Relaxed point defects in RbBa2IO6 (R-3)

Each is one defect in a periodic cell, named by the atoms that it adds and removes. Nearby atoms may have rearranged, and its site needn't be the most stable one. Unless it was free, the lattice is the bulk crystal's, which may come from another functional.

La in place of one Ba atom (Ba11I6LaO36Rb6, charge +1), loosely relaxed in r2SCAN:
60
Lattice="-3.1969 1.8457 -9.7562 -6.3937 -7.3828 -4.8781 -9.5906 5.5371 0" pbc="T T T"
Rb -9.907 -5.236 -13.961
O -10.873 -2.446 -13.409
O -14.845 -1.098 -13.447
I -9.591 -1.874 -12.149
O -9.543 -3.652 -11.368
O -16.241 -0.088 -11.385
O -14.637 -2.201 -11.038
Ba -6.043 0.165 -10.955
O -13.853 2.887 -10.983
O -10.97 -1.437 -10.942
O -8.309 -1.355 -10.884
Ba -13.08 0.123 -10.903
Rb -12.509 -3.762 -10.328
Rb -9.385 1.182 -9.888
Rb -6.586 -3.252 -9.802
Ba -6.856 3.907 -8.858
Ba -9.943 -2.127 -8.593
O -11.743 0.768 -8.62
O -6.359 1.38 -8.599
Ba -12.55 3.576 -8.609
O -5.462 -1.065 -8.547
O -11.104 5.964 -8.442
O -8.309 -4.502 -8.285
O -14.368 0.428 -8.347
O -12.782 -1.716 -8.235
O -9.559 3.833 -8.082
O -8.054 -0.577 -7.855
I -12.834 -0.049 -7.331
I -6.369 0.011 -7.301
I -9.669 5.564 -7.308
O -4.635 0.622 -6.646
O -10.168 -4.066 -6.402
O -12.907 1.594 -6.4
O -11.316 -0.557 -6.313
O -8.29 -6.014 -6.098
Ba -6.236 -4.056 -6.077
Ba -13.052 -3.516 -6.076
O -7.222 1.185 -6.104
O -6.3 -1.33 -6
O -13.984 -0.838 -6.031
Ba -9.8 1.886 -6.031
O -10.908 4.916 -6.019
La -2.761 1.564 -5.742
Rb -8.967 -1.857 -5.042
Rb -3.784 -1.851 -4.728
O -4.386 2.236 -3.887
Ba -12.446 -0.088 -3.787
Ba -6.505 0.46 -3.68
O -8.383 2.772 -3.687
O -5.057 -4.243 -3.615
O -2.594 0.344 -3.555
Ba -9.426 5.404 -3.623
O -9.453 0.313 -3.465
O -11.04 2.451 -3.475
O -6.432 -1.996 -3.082
I -3.172 1.818 -2.501
I -9.538 1.913 -2.453
O -4.442 0.745 -1.649
O -9.633 3.536 -1.46
O -8.027 1.397 -1.428

La in place of one Ba atom (Ba11I6LaO36Rb6, charge -1), loosely relaxed in r2SCAN:
60
Lattice="-3.1969 1.8457 -9.7562 -6.3937 -7.3828 -4.8781 -9.5906 5.5371 0" pbc="T T T"
Rb -18.863 0.191 -14.175
O -14.812 -0.647 -12.976
I -9.635 -1.889 -12.21
I -16.093 -1.78 -12.173
O -17.199 -0.251 -11.924
O -10.245 -3.674 -11.819
O -11.299 3.124 -11.216
O -13.969 2.792 -11.037
O -8.323 -2.044 -10.865
O -10.833 -1.219 -10.914
Ba -6.194 -0.4 -10.755
Ba -13.03 0.192 -10.843
O -15.199 -1.442 -10.544
Rb -12.881 -3.315 -10.279
Rb -9.378 1.641 -10.136
Rb -6.765 -4.072 -9.793
O -10.56 5.304 -8.94
Ba -6.245 3.317 -8.704
O -7.74 0.23 -8.568
Ba -9.678 -1.654 -8.521
O -11.644 1.099 -8.531
Ba -12.709 3.673 -8.538
O -12.507 -1.439 -8.355
O -5.124 0.826 -8.41
O -14.256 0.575 -8.259
O -5.886 -1.669 -8.222
Ba -15.927 -1.835 -8.123
O -8.555 -3.726 -7.627
O -8.609 4.068 -7.55
I -6.372 -0.079 -7.332
I -12.701 0.112 -7.306
I -9.437 -5.499 -7.198
O -6.831 1.524 -6.466
O -10.987 4.475 -6.473
O -11.142 -0.338 -6.339
O -7.822 -5.843 -6.208
O -7.507 -1.014 -6.195
O -12.874 1.655 -6.238
Ba -6.288 -3.59 -6.135
O -13.725 -0.914 -6.101
O -4.969 -0.35 -6.08
Ba -9.737 2.045 -6.071
O -10.498 -4.586 -5.808
La -3.517 1.64 -5.783
Rb -9.573 -2.135 -4.944
Rb -3.45 -1.714 -4.415
O -2.118 0.949 -4.145
O -4.895 2.253 -4.106
Ba -6.673 0.358 -3.906
O -7.771 -3.686 -3.764
Ba -12.47 -0.005 -3.797
O -5.221 -4.397 -3.726
O -8.412 2.795 -3.623
O -9.482 0.33 -3.533
O -11.04 2.447 -3.46
O -5.887 -1.981 -2.85
I -9.58 1.867 -2.44
Ba -6.462 3.698 -1.571
O -3.668 0.14 -1.493
O -9.711 3.399 -1.35

La in place of one Ba atom (Ba11I6LaO36Rb6, charge +1), loosely relaxed in HSE06:
60
Lattice="-3.1969 1.8457 -9.7562 -6.3937 -7.3828 -4.8781 -9.5906 5.5371 0" pbc="T T T"
Rb -9.912 -5.247 -13.965
O -10.853 -2.457 -13.407
O -14.868 -1.083 -13.441
I -9.589 -1.876 -12.148
O -9.526 -3.64 -11.369
O -16.275 -0.099 -11.391
O -14.643 -2.177 -11.043
O -13.833 2.86 -10.988
O -10.961 -1.457 -10.939
O -8.319 -1.346 -10.889
Ba -13.082 0.105 -10.873
Ba -6.038 0.162 -10.947
Rb -12.525 -3.77 -10.327
Rb -9.386 1.192 -9.885
Rb -6.579 -3.253 -9.793
Ba -6.855 3.908 -8.878
Ba -9.935 -2.123 -8.58
O -11.753 0.784 -8.611
O -6.387 1.371 -8.592
Ba -12.536 3.582 -8.638
O -5.445 -1.039 -8.547
O -11.108 5.949 -8.437
O -8.344 -4.482 -8.295
O -14.362 0.403 -8.337
O -12.749 -1.697 -8.221
O -9.535 3.856 -8.076
O -8.024 -0.611 -7.854
I -12.83 -0.041 -7.327
I -6.364 0.009 -7.299
I -9.674 5.57 -7.307
O -4.659 0.653 -6.648
O -10.196 -4.084 -6.416
O -12.932 1.589 -6.405
O -11.318 -0.516 -6.309
O -8.291 -5.978 -6.112
Ba -6.221 -4.056 -6.081
Ba -13.069 -3.501 -6.056
O -7.233 1.153 -6.097
O -6.274 -1.326 -6.006
O -13.965 -0.841 -6.038
Ba -9.802 1.904 -6.005
O -10.897 4.911 -6.03
La -2.772 1.574 -5.742
Rb -8.969 -1.855 -5.048
Rb -3.768 -1.853 -4.722
O -4.394 2.207 -3.887
Ba -12.454 -0.09 -3.801
Ba -6.518 0.445 -3.666
O -8.405 2.775 -3.678
O -5.06 -4.226 -3.612
O -2.573 0.367 -3.56
Ba -9.406 5.39 -3.646
O -9.425 0.317 -3.462
O -11.04 2.412 -3.467
O -6.453 -2.01 -3.08
I -3.175 1.821 -2.509
I -9.54 1.9 -2.454
O -4.411 0.725 -1.66
O -9.664 3.511 -1.47
O -8.026 1.424 -1.437

La in place of one Ba atom (Ba11I6LaO36Rb6, charge -1), loosely relaxed in HSE06:
60
Lattice="-3.1969 1.8457 -9.7562 -6.3937 -7.3828 -4.8781 -9.5906 5.5371 0" pbc="T T T"
Rb -18.862 0.19 -14.183
O -14.828 -0.644 -12.988
I -9.636 -1.887 -12.217
I -16.083 -1.78 -12.174
O -17.204 -0.28 -11.933
O -10.217 -3.667 -11.823
O -11.29 3.155 -11.231
O -13.948 2.784 -11.046
O -8.334 -2.023 -10.876
O -10.844 -1.244 -10.938
Ba -13.033 0.178 -10.828
Ba -6.191 -0.384 -10.735
O -15.193 -1.434 -10.556
Rb -12.873 -3.327 -10.253
Rb -9.356 1.652 -10.137
Rb -6.791 -4.071 -9.791
O -10.548 5.285 -8.929
Ba -6.241 3.331 -8.695
O -7.737 0.196 -8.556
Ba -12.684 3.67 -8.551
Ba -9.678 -1.652 -8.541
O -11.67 1.099 -8.526
O -5.145 0.85 -8.404
O -12.48 -1.441 -8.346
O -14.261 0.534 -8.253
O -5.849 -1.657 -8.204
Ba -15.94 -1.837 -8.141
O -8.594 -3.738 -7.607
O -8.591 4.087 -7.535
I -6.364 -0.079 -7.331
I -12.705 0.099 -7.306
I -9.448 -5.496 -7.18
O -6.856 1.51 -6.478
O -10.952 4.464 -6.477
O -11.139 -0.318 -6.35
O -7.851 -5.812 -6.215
O -7.469 -1.035 -6.195
O -12.904 1.631 -6.25
Ba -6.298 -3.592 -6.139
O -13.707 -0.943 -6.111
O -4.959 -0.315 -6.088
Ba -9.741 2.065 -6.063
O -10.492 -4.6 -5.812
La -3.521 1.655 -5.755
Rb -9.561 -2.143 -4.936
Rb -3.46 -1.71 -4.424
O -2.118 0.972 -4.119
O -4.908 2.242 -4.114
Ba -6.672 0.36 -3.922
O -7.76 -3.707 -3.77
Ba -12.477 -0.007 -3.816
O -5.22 -4.378 -3.72
O -8.435 2.819 -3.613
O -9.461 0.349 -3.534
O -11.053 2.426 -3.455
O -5.916 -1.986 -2.855
I -9.583 1.871 -2.445
Ba -6.467 3.693 -1.557
O -3.64 0.159 -1.468
O -9.74 3.395 -1.365

One Ba vacancy (Ba13I7O42Rb7), relaxed in r2SCAN:
69
Lattice="3.1969 9.2285 -4.8781 9.5906 1.8457 4.8781 6.3937 -7.3828 -4.8781" pbc="T T T"
O 12.564 1.723 -7.714
O 8.052 -0.289 -7.226
Rb 9.531 2.039 -6.822
O 8.421 4.836 -6.243
O 6.087 1.269 -6.063
Rb 13.161 3.184 -5.082
Rb 9.513 -1.08 -4.933
O 11.148 1.367 -4.7
Rb 6.754 3.523 -4.696
Ba 10.069 5.293 -4.078
O 10.632 2.455 -3.905
O 7.699 6.718 -3.896
Ba 9.406 -5.056 -3.847
O 6.219 -5.028 -3.761
O 7.614 -2.792 -3.799
Ba 12.938 -0.322 -3.789
O 15.805 0.369 -3.799
O 15.977 3.068 -3.834
Ba 16.116 5.747 -3.835
O 5.111 6.931 -3.783
Ba 6.015 -0.181 -3.666
Ba 3.034 5.271 -3.702
O 11.474 -2.811 -3.568
O 8.236 1.136 -3.584
O 4.459 2.602 -3.549
O 4.891 -2.729 -3.397
O 12.872 5.599 -3.441
O 13.881 1.874 -2.677
I 6.387 -3.574 -2.587
I 6.518 7.328 -2.648
I 12.755 -3.704 -2.47
I 15.778 1.751 -2.485
O 8.629 3.551 -2.532
I 12.913 7.27 -2.534
I 3.116 1.883 -2.422
O 10.378 0.205 -2.267
I 9.418 1.821 -2.324
O 7.882 -4.393 -1.682
O 13.215 -2.095 -1.594
O 12.918 8.951 -1.642
O 14.064 -4.615 -1.455
O 6.626 -2.091 -1.452
O 5.852 6.08 -1.454
Ba 2.936 -1.948 -1.436
O 3.16 3.516 -1.429
O 14.329 6.649 -1.435
O 7.859 7.718 -1.425
Ba 15.973 -2.056 -1.282
O 1.786 1.201 -1.291
O 4.464 1.168 -1.304
O 11.663 6.616 -1.272
O 11.429 -3.988 -1.181
Ba 9.527 -2.019 -1.203
Ba 13.002 3.906 -1.183
O 15.498 0.483 -1.126
O 10.651 2.593 -1.117
Ba 10.198 9.293 -1.136
Ba 6.193 3.3 -1.04
O 8.275 1.384 -0.911
Rb 12.633 0.282 -0.453
Rb 9.431 5.378 -0.462
Rb 6.128 -0.207 0.262
O 10.999 -1.286 1.126
O 7.699 4.058 1.103
O 8.297 -1.384 1.253
O 11.365 4.476 1.34
Ba 9.662 2.012 1.398
O 5.913 2.071 1.534
O 12.691 2.123 1.459

N in place of one O atom (Ba12I6NO35Rb6, charge +1), loosely relaxed in r2SCAN:
60
Lattice="-3.1969 1.8457 -9.7562 -6.3937 -7.3828 -4.8781 -9.5906 5.5371 0" pbc="T T T"
O -9.386 -3.218 -13.331
Ba -12.615 -3.553 -13.192
O -15.211 -0.126 -12.469
I -15.967 -1.838 -12.251
I -9.526 -1.73 -12.166
Ba -9.54 -5.428 -11.373
O -8.113 -2.417 -11.153
O -14.479 -2.303 -11.156
O -10.772 -2.68 -11.13
Ba -6.345 -0.174 -11.099
O -11.461 3.051 -11.093
O -9.686 -0.242 -11.031
Ba -12.767 0.027 -10.967
O -14.128 2.832 -11.006
O -16.912 -1.219 -10.727
Rb -6.667 -3.898 -9.513
Rb -9.167 2.086 -9.527
O -9.686 -4.604 -8.876
O -8.635 4.937 -8.905
Ba -9.714 -1.746 -8.658
O -7.454 -0.296 -8.705
Ba -12.683 3.447 -8.669
O -14.127 0.316 -8.639
O -11.502 0.723 -8.509
O -11.071 6.02 -8.455
O -12.533 -1.76 -8.296
O -5.141 1.074 -8.247
O -5.394 -1.472 -7.491
I -12.788 -0.105 -7.395
I -6.386 0.125 -7.217
O -7.731 -5.195 -7.067
O -10.345 3.832 -7.149
O -7.347 1.743 -6.994
O -13.06 1.518 -6.468
N -8.804 -4.204 -6.353
O -14.045 -0.948 -6.283
O -11.427 -0.557 -6.188
O -7.621 -0.784 -6.089
Ba -6.256 -3.376 -5.889
Ba -9.735 1.544 -5.95
O -5.336 0.514 -5.683
Rb -12.727 4.018 -5.283
Rb -6.792 -7.137 -5.201
Rb -9.928 -2.178 -4.823
Rb -6.134 3.221 -4.821
Ba -12.906 0.235 -3.816
Ba -9.232 5.308 -3.777
O -11.124 2.327 -3.566
O -8.471 2.574 -3.623
O -7.733 -2.89 -3.462
O -5.082 -2.631 -3.491
Ba -6.738 -0.158 -3.498
O -9.554 0.156 -3.407
O -2.913 0.21 -3.35
I -3.313 1.74 -2.44
I -9.708 1.763 -2.444
O -5.161 1.882 -2.355
O -9.797 3.385 -1.485
Ba -6.912 3.753 -1.252
O -3.317 0.697 -0.877

N in place of one O atom (Ba12I6NO35Rb6, charge -1), loosely relaxed in r2SCAN:
60
Lattice="-3.1969 1.8457 -9.7562 -6.3937 -7.3828 -4.8781 -9.5906 5.5371 0" pbc="T T T"
Ba -12.63 -3.74 -13.536
O -9.541 -3.508 -13.192
O -14.925 -0.662 -13.16
O -11.154 -1.412 -13.134
I -9.62 -1.904 -12.173
O -12.783 2.014 -11.304
O -8.092 -2.429 -11.213
O -16.707 -0.4 -11.208
O -9.697 -0.313 -11.15
Ba -9.765 -5.389 -10.905
O -10.735 -2.769 -10.904
O -14.673 -2.102 -10.925
O -14.072 4.306 -10.913
Ba -12.564 -0.461 -10.77
Ba -6.781 0.103 -10.799
Rb -15.511 1.928 -10.141
Rb -9.953 2.116 -9.968
Ba -16.267 -1.383 -8.724
O -8.363 -4.629 -8.617
O -14.109 0.248 -8.553
O -5.391 0.954 -8.589
O -10.994 5.804 -8.574
Ba -9.411 -2.018 -8.481
Ba -12.869 3.746 -8.452
O -6.228 -1.58 -8.291
O -12.026 -1.383 -8.328
O -7.991 0.435 -8.255
O -8.92 4.094 -8.339
O -11.683 1.302 -8.12
I -9.557 -5.415 -7.295
I -12.759 0.011 -7.269
I -6.396 0.019 -7.299
I -9.628 5.522 -7.329
O -8.028 -6.091 -6.362
O -13.807 -1.26 -6.355
O -4.793 -0.396 -6.353
O -10.741 4.312 -6.414
O -6.561 1.613 -6.305
N -9.601 -3.837 -6.235
O -13.526 1.364 -6.204
Ba -9.534 1.816 -6.151
Ba -6.649 -3.627 -6.027
O -7.392 -0.917 -6.013
O -11.38 -0.269 -6.033
Ba -12.344 -3.536 -5.91
Rb -12.48 3.406 -4.631
Rb -9.545 -1.315 -4.403
Rb -6.905 3.631 -4.418
Ba -13.192 -0.217 -3.834
Ba -5.971 -0.01 -3.797
O -5.343 -2.842 -3.663
O -8.339 1.22 -3.69
O -10.991 1.245 -3.552
O -3.101 0.361 -3.503
O -4.676 2.452 -3.5
O -9.641 3.502 -3.301
I -9.608 1.836 -2.424
O -4.328 0.947 -1.263
O -8.229 2.425 -1.293
Rb -9.61 4.958 -0.482

One O vacancy (Ba14I7O41Rb7), relaxed in r2SCAN:
69
Lattice="3.1969 9.2285 -4.8781 9.5906 1.8457 4.8781 6.3937 -7.3828 -4.8781" pbc="T T T"
Rb 9.602 1.572 -9.378
O 11.952 1.553 -7.431
O 8.299 0.113 -7.212
O 11.015 4.914 -6.277
O 6.204 1.543 -6.19
O 11.657 -0.795 -6.124
O 8.348 4.844 -6.102
O 6.299 -1.152 -5.899
Ba 9.662 2.198 -5.944
Rb 13.226 3.471 -5.015
Rb 9.274 -1.257 -4.921
Rb 6.53 3.742 -4.556
O 16.084 3.107 -3.939
O 5.325 6.589 -3.901
O 7.676 7.804 -3.874
Ba 12.82 -0.07 -3.822
O 8.281 1.386 -3.85
Ba 2.959 5.325 -3.784
Ba 9.845 5.713 -3.836
Ba 9.404 -5.284 -3.717
O 16.175 0.444 -3.683
O 10.659 2.969 -3.663
O 11.426 -2.972 -3.561
O 7.65 -2.888 -3.617
O 4.221 2.789 -3.566
O 12.932 5.783 -3.579
O 6.343 -5.199 -3.459
O 4.935 -2.932 -3.458
Ba 6.16 -0.02 -3.547
Ba 16.03 5.694 -3.468
O 10.529 0.343 -2.835
O 13.804 -2.097 -2.571
O 14.099 1.866 -2.638
I 6.465 7.258 -2.556
I 12.827 -3.735 -2.49
I 15.994 1.907 -2.468
O 7.39 5.568 -2.464
I 12.849 7.297 -2.467
O 11.845 -5.364 -2.448
I 6.384 -3.605 -2.436
I 3.056 1.859 -2.398
I 9.537 1.882 -2.345
O 14.224 -4.497 -1.473
O 6.41 -2.022 -1.415
O 11.551 6.4 -1.371
O 14.249 6.603 -1.418
Ba 3.205 -1.881 -1.328
O 4.541 1.372 -1.343
O 2.916 3.467 -1.347
O 12.705 8.805 -1.339
Ba 9.496 -1.813 -1.182
O 1.903 0.963 -1.197
Ba 12.861 3.829 -1.221
Ba 5.753 3.882 -1.163
O 7.61 7.896 -1.191
Ba 9.898 9.131 -1.248
Ba 16.039 -2.043 -1.122
O 8.631 0.668 -1.091
O 11.931 -3.106 -0.961
O 10.881 2.233 -0.943
Rb 12.784 0.046 -0.44
Rb 9.204 5.305 -0.131
Rb 6.364 0.336 0.207
O 7.315 3.094 0.793
O 10.904 -0.998 1.338
Ba 9.714 1.7 1.299
O 8.232 -1.253 1.364
O 12.852 2.124 1.468
O 11.162 4.281 1.48
